Relaxed point defects in ScW2B4 (Immm)

Each is one defect in a periodic cell, named by the atoms that it adds and removes. Nearby atoms may have rearranged, and its site needn't be the most stable one. Unless it was free, the lattice is the bulk crystal's, which may come from another functional.

One interstitial H atom (B16HSc4W8), relaxed in r2SCAN with the lattice free:
29
Lattice="-0.0017 6.599 0.0004 6.2194 -3.3011 -0.0008 13.9927 -1.6538 -6.8851" pbc="T T T"
Sc 13.995 -1.657 -6.88
Sc 17.108 -1.656 -6.883
Sc 17.102 1.642 -6.883
B 12.438 -0.006 -6.005
B 15.559 -0.006 -5.967
B 15.54 3.293 -5.966
B 12.437 3.295 -5.93
B 10.852 -0.006 -5.031
B 14.028 -0.006 -5.031
B 10.893 3.293 -5.017
B 13.986 3.292 -5.018
W 12.44 -1.518 -4.314
W 12.437 1.51 -4.312
W 9.33 1.644 -4.306
W 9.327 4.944 -4.306
H 12.438 -3.303 -3.571
W 10.877 -3.287 -2.575
W 7.786 -0.006 -2.578
W 10.871 -0.024 -2.584
W 7.792 3.294 -2.586
B 6.219 -1.682 -1.858
B 9.327 -1.653 -1.87
B 9.332 1.646 -1.882
B 6.222 1.672 -1.844
B 4.666 -1.658 -0.936
B 7.777 -1.66 -0.923
B 7.773 1.649 -0.923
B 4.666 1.651 -0.908
Sc 6.22 -0.003 -0.003
